Relaxed crystal structures

CeYO3 (Pnma), relaxed in r2SCAN:
{"group": "Pnma", "cell": {"a": 6.072, "b": 8.478, "c": 5.846}, "sites": [["Ce", "4c", 0.0467, 0.25, 0.9861], ["Y", "4b", 0, 0, 0.5], ["O", "4c", 0.4358, 0.25, 0.1341], ["O", "8d", 0.3104, 0.0699, 0.6866]]}

LaYO3 (Cm), relaxed in r2SCAN:
{"group": "Cm", "cell": {"a": 14.637, "b": 3.592, "c": 8.944, "beta": 101.46}, "sites": [["La", "2a", 0.635, 0, 0.49], ["La", "2a", 0.3673, 0, 0.5122], ["La", "2a", 0.6907, 0, 0.1288], ["Y", "2a", 0.3111, 0, 0.8616], ["Y", "2a", 0.969, 0, 0.1778], ["Y", "2a", 0.0292, 0, 0.8189], ["O", "2a", 0.1218, 0, 0.2733], ["O", "2a", 0.8759, 0, 0.7292], ["O", "2a", 0.8299, 0, 0.023], ["O", "2a", 0.1757, 0, 0.9497], ["O", "2a", 0.7895, 0, 0.3772], ["O", "2a", 0.2155, 0, 0.6254], ["O", "2a", 0.468, 0, 0.3265], ["O", "2a", 0.5304, 0, 0.6677], ["O", "2a", 0.5016, 0, -0.0033]]}
